Relaxed structures from a DFT study of Zn on Ge's site at the 30° Shockley partial in Ge (Fd-3m)

They can include metastable forms and reference structures, such as a clean host or a free molecule. Learned potentials proposed many of the starting structures, and made any amorphous part.

The defect in the dipole's cell (Ge575Zn), relaxed in r2SCAN:
576
Lattice="21.4749 -19.7064 0.976 20.3655 19.7064 -0.8394 0 0 16.0607" pbc="T T T"
Ge 12.512 9.423 -0.338
Ge 28.775 10.26 -0.28
Ge 17.225 6.146 -0.163
Ge 26.515 6.95 -0.172
Ge 19.527 9.417 -0.151
Ge 26.48 9.403 -0.196
Ge 14.852 10.235 -0.217
Ge 14.877 12.706 -0.194
Ge 17.279 3.686 -0.092
Ge 24.252 3.683 -0.071
Ge 24.201 6.138 -0.132
Ge 19.549 6.957 -0.134
Ge 21.849 10.231 -0.147
Ge 21.853 12.692 -0.118
Ge 17.217 13.516 -0.129
Ge 24.169 13.511 -0.146
Ge 24.204 15.97 -0.079
Ge 21.945 2.861 -0.05
Ge 17.277 15.979 -0.048
Ge 19.616 16.809 -0.027
Ge 19.748 -0.414 0.088
Ge 15.199 0.405 0.073
Ge 22.049 0.405 0.066
Ge 12.933 -0.428 0.153
Ge 12.97 -2.9 0.286
Ge 26.895 -2.86 0.272
Ge 29.328 -6.949 0.426
Ge 10.748 -6.302 0.459
Ge 31.662 -6.089 0.527
Ge 10.739 -3.895 0.456
Ge 31.667 -3.593 0.469
Ge 8.408 -7.017 0.579
Ge 6.14 -2.894 0.699
Ge 34.04 -2.833 0.871
Ge 6.201 -0.408 0.874
Ge 3.944 0.43 0.973
Ge 41.29 -0.425 1.108
Ge 39.003 0.417 1.172
Ge 4.228 2.888 1.2
Ge 6.598 3.69 1.279
Ge 34.243 -0.387 1.352
Ge 6.646 6.156 1.367
Ge 34.548 3.749 1.466
Ge 34.584 6.194 1.552
Ge 8.995 6.941 1.579
Ge 11.345 10.269 1.64
Ge 13.711 6.137 1.746
Ge 29.994 7.008 1.707
Ge 29.945 9.444 1.689
Ge 9.597 -0.653 1.792
Ge 11.431 2.81 1.752
Ge 32.24 3.063 1.75
Ge 13.752 3.67 1.833
Ge 27.7 6.133 1.819
Ge 16.04 6.958 1.828
Ge 16.028 9.424 1.805
Ge 25.322 10.222 1.82
Ge 25.315 12.673 1.842
Ge 18.46 2.864 1.94
Ge 25.437 2.868 1.933
Ge 20.775 3.679 1.947
Ge 27.75 3.674 1.912
Ge 20.719 6.137 1.884
Ge 23.035 6.95 1.875
Ge 23.008 9.407 1.858
Ge 18.358 10.236 1.852
Ge 18.373 12.7 1.883
Ge 20.7 13.517 1.898
Ge 30.104 -0.377 2.04
Ge 25.559 0.41 2.026
Ge 20.75 15.978 1.974
Ge 23.073 16.806 1.953
Ge 16.287 -0.418 2.135
Ge 23.258 -0.415 2.063
Ge 11.746 0.383 2.134
Ge 18.589 0.408 2.093
Ge 18.756 -16.815 2.192
Ge 21.079 -15.986 2.168
Ge 21.137 -13.526 2.248
Ge 21.072 -3.687 2.21
Ge 16.423 -2.875 2.226
Ge 23.385 -2.871 2.216
Ge 16.519 -12.688 2.304
Ge 23.463 -12.707 2.262
Ge 16.529 -10.236 2.334
Ge 23.481 -10.245 2.296
Ge 18.839 -9.418 2.292
Ge 25.81 -9.432 2.344
Ge 18.816 -6.962 2.28
Ge 25.8 -6.968 2.324
Ge 14.174 -6.165 2.347
Ge 21.129 -6.145 2.269
Ge 14.129 -3.709 2.291
Ge 28.09 -3.679 2.323
Ge 32.244 0.694 2.348
Ge 28.129 -6.144 2.405
Ge 9.581 -3.01 2.431
Ge 30.409 -2.808 2.401
Ge 30.491 -10.279 2.51
Ge 11.898 -9.463 2.459
Ge 11.883 -7.023 2.478
Ge 32.839 -6.95 2.571
Ge 7.257 -6.218 2.61
Ge 7.275 -3.779 2.652
Ge 35.187 -6.165 2.778
Ge 7.575 0.376 2.799
Ge 35.233 -3.696 2.865
Ge 37.602 -2.895 2.942
Ge 2.829 -0.426 2.974
Ge 0.544 0.417 3.036
Ge 37.882 -0.437 3.171
Ge 35.621 0.4 3.275
Ge 7.797 2.824 3.268
Ge 35.672 2.887 3.443
Ge 10.174 6.081 3.623
Ge 33.41 7.025 3.563
Ge 10.169 3.584 3.685
Zn 31.082 3.888 3.658
Ge 31.119 6.226 3.706
Ge 12.509 6.938 3.725
Ge 12.513 9.424 3.678
Ge 28.799 10.231 3.734
Ge 26.526 6.954 3.826
Ge 26.488 9.408 3.815
Ge 14.85 10.24 3.8
Ge 14.87 12.714 3.827
Ge 14.948 2.854 3.885
Ge 28.939 2.869 3.91
Ge 17.272 3.678 3.926
Ge 24.267 3.677 3.939
Ge 17.219 6.14 3.854
Ge 24.213 6.135 3.879
Ge 19.544 6.954 3.882
Ge 19.527 9.415 3.863
Ge 21.849 10.232 3.867
Ge 21.86 12.693 3.894
Ge 17.21 13.519 3.893
Ge 24.18 13.512 3.866
Ge 24.225 15.973 3.931
Ge 28.877 0.418 4.009
Ge 21.958 2.863 3.964
Ge 17.263 15.982 3.978
Ge 19.601 16.808 3.996
Ge 19.798 -0.41 4.091
Ge 26.632 -0.44 4.085
Ge 15.074 0.401 4.123
Ge 22.099 0.408 4.069
Ge 22.215 -16.816 4.169
Ge 17.613 -15.983 4.22
Ge 24.555 -15.985 4.191
Ge 17.599 -3.689 4.233
Ge 24.555 -3.706 4.248
Ge 19.902 -2.867 4.206
Ge 12.765 -0.455 4.232
Ge 17.666 -13.524 4.294
Ge 24.618 -13.524 4.274
Ge 19.981 -12.704 4.263
Ge 26.958 -12.713 4.34
Ge 19.992 -10.245 4.297
Ge 15.375 -9.411 4.349
Ge 22.311 -9.43 4.3
Ge 15.353 -6.963 4.342
Ge 22.291 -6.972 4.286
Ge 24.611 -6.162 4.315
Ge 17.658 -6.143 4.289
Ge 12.971 -2.904 4.308
Ge 26.868 -2.88 4.29
Ge 13.084 -10.256 4.433
Ge 26.985 -10.244 4.366
Ge 29.333 -6.948 4.44
Ge 29.324 -9.431 4.488
Ge 10.701 -6.176 4.483
Ge 31.67 -6.093 4.538
Ge 10.682 -3.712 4.489
Ge 31.681 -3.6 4.474
Ge 8.407 -7.027 4.599
Ge 6.184 -2.924 4.704
Ge 6.398 -0.457 4.82
Ge 34.07 -2.852 4.869
Ge 4.096 0.409 4.937
Ge 32.302 0.675 4.936
Ge 41.222 -0.425 5.166
Ge 38.933 0.417 5.241
Ge 4.252 2.878 5.203
Ge 34.429 -0.421 5.255
Ge 6.613 3.681 5.274
Ge 6.655 6.151 5.371
Ge 34.536 3.765 5.464
Ge 34.586 6.206 5.537
Ge 32.224 3.029 5.575
Ge 9.001 6.94 5.589
Ge 29.977 7.018 5.714
Ge 29.941 9.45 5.749
Ge 11.344 10.272 5.656
Ge 11.401 2.793 5.782
Ge 13.7 6.124 5.766
Ge 27.687 6.139 5.828
Ge 16.033 6.949 5.844
Ge 16.026 9.417 5.818
Ge 25.32 10.218 5.832
Ge 30.265 -0.366 5.917
Ge 13.736 3.652 5.853
Ge 27.708 3.677 5.858
Ge 20.721 6.138 5.896
Ge 23.036 6.95 5.883
Ge 23.007 9.406 5.87
Ge 18.358 10.23 5.866
Ge 18.378 12.694 5.894
Ge 25.31 12.669 5.863
Ge 20.705 13.515 5.909
Ge 18.465 2.864 5.952
Ge 25.412 2.866 5.969
Ge 20.778 3.68 5.958
Ge 20.76 15.976 5.981
Ge 23.085 16.808 5.958
Ge 16.325 -0.419 6.101
Ge 23.227 -0.419 6.114
Ge 18.617 0.409 6.076
Ge 25.518 0.409 6.086
Ge 18.743 -16.815 6.213
Ge 21.069 -15.983 6.189
Ge 21.067 -3.69 6.229
Ge 16.428 -2.877 6.233
Ge 23.378 -2.874 6.234
Ge 21.131 -13.524 6.266
Ge 16.524 -12.686 6.313
Ge 23.457 -12.702 6.281
Ge 16.528 -10.234 6.346
Ge 23.481 -10.24 6.312
Ge 18.838 -9.418 6.31
Ge 18.813 -6.963 6.3
Ge 25.806 -6.961 6.339
Ge 21.125 -6.148 6.288
Ge 14.135 -3.713 6.313
Ge 28.104 -3.666 6.332
Ge 11.573 0.357 6.257
Ge 11.897 -9.468 6.442
Ge 25.812 -9.426 6.361
Ge 11.887 -7.03 6.443
Ge 14.179 -6.169 6.354
Ge 28.138 -6.136 6.417
Ge 30.436 -2.797 6.4
Ge 30.493 -10.28 6.524
Ge 32.834 -6.948 6.59
Ge 7.249 -6.224 6.63
Ge 9.548 -3 6.58
Ge 7.252 -3.787 6.7
Ge 35.179 -6.157 6.804
Ge 35.219 -3.684 6.9
Ge 2.897 -0.424 6.93
Ge 7.391 0.415 6.923
Ge 37.58 -2.884 6.969
Ge 0.61 0.419 7.004
Ge 37.735 -0.413 7.235
Ge 9.527 -0.647 7.255
Ge 7.762 2.847 7.302
Ge 35.428 0.451 7.351
Ge 35.638 2.919 7.46
Ge 10.165 6.086 7.642
Ge 33.427 6.999 7.572
Ge 10.151 3.592 7.706
Ge 31.178 3.678 7.692
Ge 31.131 6.148 7.691
Ge 12.504 6.939 7.741
Ge 12.513 9.423 7.691
Ge 26.509 6.952 7.833
Ge 26.477 9.405 7.832
Ge 14.852 10.236 7.812
Ge 28.772 10.261 7.752
Ge 14.878 12.708 7.836
Ge 29.078 0.448 7.947
Ge 14.963 2.854 7.897
Ge 28.875 2.897 7.876
Ge 17.279 3.685 7.939
Ge 17.226 6.145 7.867
Ge 24.198 6.137 7.897
Ge 19.549 6.957 7.896
Ge 19.527 9.417 7.879
Ge 21.849 10.231 7.882
Ge 21.853 12.692 7.912
Ge 17.217 13.517 7.9
Ge 24.169 13.511 7.883
Ge 21.939 2.86 7.986
Ge 24.24 3.682 7.96
Ge 17.278 15.981 7.981
Ge 24.204 15.97 7.951
Ge 19.617 16.809 8.003
Ge 19.747 -0.416 8.12
Ge 26.77 -0.409 8.064
Ge 15.199 0.405 8.105
Ge 22.046 0.404 8.098
Ge 22.23 -16.816 8.175
Ge 17.6 -15.982 8.238
Ge 24.568 -15.987 8.194
Ge 19.89 -2.872 8.224
Ge 12.933 -0.429 8.184
Ge 17.66 -13.522 8.31
Ge 24.625 -13.526 8.281
Ge 19.979 -12.702 8.281
Ge 26.965 -12.721 8.349
Ge 19.996 -10.242 8.313
Ge 22.316 -9.423 8.317
Ge 22.301 -6.964 8.301
Ge 17.64 -6.15 8.306
Ge 24.623 -6.148 8.329
Ge 17.586 -3.693 8.251
Ge 24.571 -3.688 8.26
Ge 12.969 -2.901 8.317
Ge 26.893 -2.862 8.299
Ge 13.05 -10.256 8.446
Ge 26.987 -10.25 8.379
Ge 15.359 -9.433 8.365
Ge 15.334 -6.98 8.36
Ge 29.324 -9.433 8.502
Ge 29.328 -6.949 8.457
Ge 10.747 -6.303 8.49
Ge 10.739 -3.896 8.488
Ge 31.663 -3.594 8.494
Ge 8.407 -7.017 8.617
Ge 31.662 -6.09 8.557
Ge 6.141 -2.894 8.728
Ge 34.034 -2.831 8.905
Ge 6.201 -0.408 8.903
Ge 3.945 0.43 9.003
Ge 41.292 -0.424 9.137
Ge 39.005 0.418 9.199
Ge 4.23 2.888 9.228
Ge 6.599 3.69 9.308
Ge 34.256 -0.382 9.375
Ge 6.646 6.156 9.397
Ge 34.558 3.764 9.518
Ge 34.581 6.205 9.566
Ge 8.996 6.941 9.609
Ge 29.966 7.007 9.698
Ge 29.942 9.447 9.725
Ge 11.346 10.269 9.67
Ge 9.597 -0.653 9.823
Ge 11.432 2.811 9.782
Ge 32.252 3 9.76
Ge 13.711 6.137 9.776
Ge 27.673 6.151 9.838
Ge 16.029 9.424 9.834
Ge 25.318 10.223 9.848
Ge 13.752 3.671 9.863
Ge 27.72 3.695 9.896
Ge 20.717 6.137 9.915
Ge 16.04 6.958 9.857
Ge 23.032 6.953 9.904
Ge 23.005 9.408 9.888
Ge 18.358 10.237 9.882
Ge 18.374 12.7 9.912
Ge 25.314 12.675 9.873
Ge 20.7 13.517 9.928
Ge 30.088 -0.393 10.048
Ge 18.457 2.863 9.973
Ge 25.423 2.867 9.965
Ge 20.769 3.68 9.981
Ge 20.751 15.978 10.004
Ge 23.074 16.806 9.983
Ge 23.257 -0.416 10.095
Ge 18.587 0.408 10.125
Ge 25.558 0.41 10.053
Ge 18.759 -16.816 10.219
Ge 21.082 -15.984 10.195
Ge 21.071 -3.688 10.241
Ge 23.384 -2.871 10.246
Ge 16.286 -0.419 10.166
Ge 11.746 0.384 10.164
Ge 21.138 -13.525 10.277
Ge 16.523 -12.69 10.334
Ge 23.464 -12.706 10.292
Ge 23.482 -10.244 10.326
Ge 18.837 -9.42 10.323
Ge 18.815 -6.964 10.311
Ge 21.128 -6.146 10.3
Ge 14.128 -3.712 10.322
Ge 16.421 -2.877 10.257
Ge 16.526 -10.238 10.362
Ge 25.811 -9.431 10.374
Ge 25.8 -6.967 10.354
Ge 14.172 -6.168 10.377
Ge 28.129 -6.145 10.436
Ge 28.086 -3.68 10.352
Ge 30.406 -2.818 10.431
Ge 32.237 0.643 10.393
Ge 30.492 -10.279 10.54
Ge 11.897 -9.466 10.485
Ge 11.882 -7.026 10.509
Ge 9.58 -3.01 10.462
Ge 32.84 -6.95 10.601
Ge 7.253 -6.213 10.643
Ge 7.273 -3.775 10.684
Ge 35.189 -6.164 10.808
Ge 7.575 0.377 10.829
Ge 35.235 -3.695 10.896
Ge 37.603 -2.895 10.972
Ge 2.83 -0.426 11.003
Ge 0.545 0.417 11.065
Ge 37.888 -0.436 11.2
Ge 35.629 0.4 11.304
Ge 7.797 2.825 11.298
Ge 35.699 2.886 11.475
Ge 33.431 7.005 11.599
Ge 10.169 3.585 11.715
Ge 31.106 3.888 11.723
Ge 10.174 6.081 11.653
Ge 31.09 6.294 11.727
Ge 12.513 9.423 11.708
Ge 12.509 6.938 11.755
Ge 26.482 9.414 11.846
Ge 14.851 10.239 11.829
Ge 28.793 10.235 11.765
Ge 14.946 2.855 11.916
Ge 28.875 2.894 11.908
Ge 17.218 6.141 11.884
Ge 24.206 6.138 11.911
Ge 19.543 6.956 11.913
Ge 26.515 6.962 11.857
Ge 19.525 9.417 11.893
Ge 21.846 10.234 11.898
Ge 14.871 12.712 11.857
Ge 21.859 12.694 11.924
Ge 17.211 13.518 11.923
Ge 24.178 13.512 11.898
Ge 28.914 0.422 12.036
Ge 21.956 2.863 11.996
Ge 17.268 3.679 11.957
Ge 24.261 3.681 11.972
Ge 17.265 15.981 12.008
Ge 24.224 15.973 11.961
Ge 19.603 16.807 12.025
Ge 19.797 -0.412 12.121
Ge 26.647 -0.411 12.115
Ge 22.097 0.407 12.1
Ge 22.219 -16.817 12.196
Ge 17.634 -15.98 12.248
Ge 24.557 -15.985 12.219
Ge 19.899 -2.869 12.237
Ge 15.073 0.401 12.153
Ge 17.671 -13.522 12.324
Ge 24.619 -13.524 12.303
Ge 19.986 -12.701 12.294
Ge 19.995 -10.241 12.327
Ge 22.315 -9.424 12.33
Ge 22.296 -6.965 12.317
Ge 17.652 -6.15 12.319
Ge 24.617 -6.152 12.346
Ge 17.596 -3.695 12.264
Ge 24.564 -3.693 12.278
Ge 12.97 -2.903 12.338
Ge 26.88 -2.86 12.32
Ge 12.764 -0.455 12.262
Ge 26.959 -12.713 12.37
Ge 26.986 -10.243 12.396
Ge 15.367 -9.426 12.381
Ge 15.346 -6.974 12.372
Ge 13.068 -10.268 12.464
Ge 29.326 -9.431 12.518
Ge 29.335 -6.948 12.47
Ge 10.7 -6.176 12.513
Ge 10.682 -3.712 12.519
Ge 31.684 -3.6 12.505
Ge 8.406 -7.023 12.63
Ge 31.673 -6.094 12.568
Ge 6.181 -2.919 12.735
Ge 34.074 -2.854 12.903
Ge 6.397 -0.454 12.851
Ge 4.095 0.41 12.968
Ge 32.309 0.638 12.958
Ge 41.224 -0.426 13.196
Ge 4.25 2.879 13.233
Ge 34.448 -0.422 13.291
Ge 38.937 0.416 13.273
Ge 6.612 3.681 13.304
Ge 6.655 6.15 13.401
Ge 34.587 3.769 13.501
Ge 32.289 2.99 13.619
Ge 34.591 6.208 13.585
Ge 9.001 6.939 13.619
Ge 11.344 10.271 13.686
Ge 11.4 2.794 13.813
Ge 13.699 6.125 13.796
Ge 29.965 7.013 13.783
Ge 16.026 9.417 13.848
Ge 29.943 9.45 13.771
Ge 13.734 3.652 13.883
Ge 27.721 3.699 13.922
Ge 20.72 6.139 13.926
Ge 27.67 6.154 13.866
Ge 16.032 6.95 13.874
Ge 23.036 6.953 13.917
Ge 23.005 9.408 13.901
Ge 18.357 10.231 13.897
Ge 25.318 10.219 13.867
Ge 18.378 12.694 13.925
Ge 25.309 12.67 13.894
Ge 20.705 13.515 13.94
Ge 30.268 -0.363 13.969
Ge 18.463 2.865 13.982
Ge 25.424 2.869 13.992
Ge 20.776 3.681 13.989
Ge 20.759 15.976 14.013
Ge 23.084 16.808 13.989
Ge 16.325 -0.419 14.13
Ge 23.231 -0.416 14.143
Ge 18.616 0.409 14.105
Ge 25.523 0.413 14.122
Ge 18.76 -16.817 14.241
Ge 21.081 -15.983 14.216
Ge 21.135 -13.523 14.296
Ge 16.53 -12.687 14.346
Ge 23.46 -12.7 14.31
Ge 23.483 -10.238 14.342
Ge 18.838 -9.419 14.34
Ge 18.814 -6.963 14.331
Ge 21.126 -6.146 14.318
Ge 14.135 -3.714 14.342
Ge 21.069 -3.689 14.259
Ge 16.427 -2.877 14.262
Ge 23.381 -2.871 14.265
Ge 11.573 0.358 14.287
Ge 16.528 -10.235 14.379
Ge 25.814 -9.423 14.391
Ge 25.808 -6.958 14.369
Ge 14.179 -6.169 14.385
Ge 28.14 -6.132 14.446
Ge 28.106 -3.66 14.364
Ge 30.44 -2.799 14.432
Ge 11.899 -9.469 14.477
Ge 11.887 -7.03 14.473
Ge 30.493 -10.281 14.554
Ge 32.835 -6.949 14.622
Ge 9.547 -2.998 14.61
Ge 7.247 -6.218 14.659
Ge 7.251 -3.782 14.729
Ge 35.181 -6.162 14.834
Ge 35.221 -3.691 14.93
Ge 37.581 -2.886 14.998
Ge 2.897 -0.424 14.961
Ge 0.609 0.418 15.036
Ge 7.39 0.415 14.954
Ge 9.527 -0.646 15.285
Ge 37.738 -0.416 15.267
Ge 7.76 2.848 15.333
Ge 35.435 0.447 15.398
Ge 35.668 2.916 15.498
Ge 33.431 6.999 15.619
Ge 10.15 3.592 15.737
Ge 31.199 3.671 15.721
Ge 10.164 6.086 15.673
Ge 31.138 6.141 15.743
Ge 12.503 6.939 15.772
Ge 14.963 2.855 15.927
Ge 28.893 2.9 15.929
Ge 29.084 0.451 15.999
Ge 26.775 -0.406 16.099
Ge 22.23 -16.817 16.208
Ge 24.568 -15.987 16.225
Ge 17.62 -15.984 16.263
Ge 17.663 -13.523 16.344
Ge 24.625 -13.526 16.312
Ge 19.98 -12.703 16.311
Ge 19.997 -10.242 16.343
Ge 22.317 -9.423 16.346
Ge 22.302 -6.963 16.331
Ge 17.641 -6.149 16.336
Ge 17.588 -3.691 16.28
Ge 24.573 -3.686 16.291
Ge 19.891 -2.871 16.253
Ge 26.965 -12.721 16.379
Ge 26.987 -10.25 16.409
Ge 15.36 -9.431 16.398
Ge 15.335 -6.978 16.39
Ge 24.625 -6.147 16.36
Ge 13.052 -10.256 16.483
Ge 29.324 -9.433 16.532
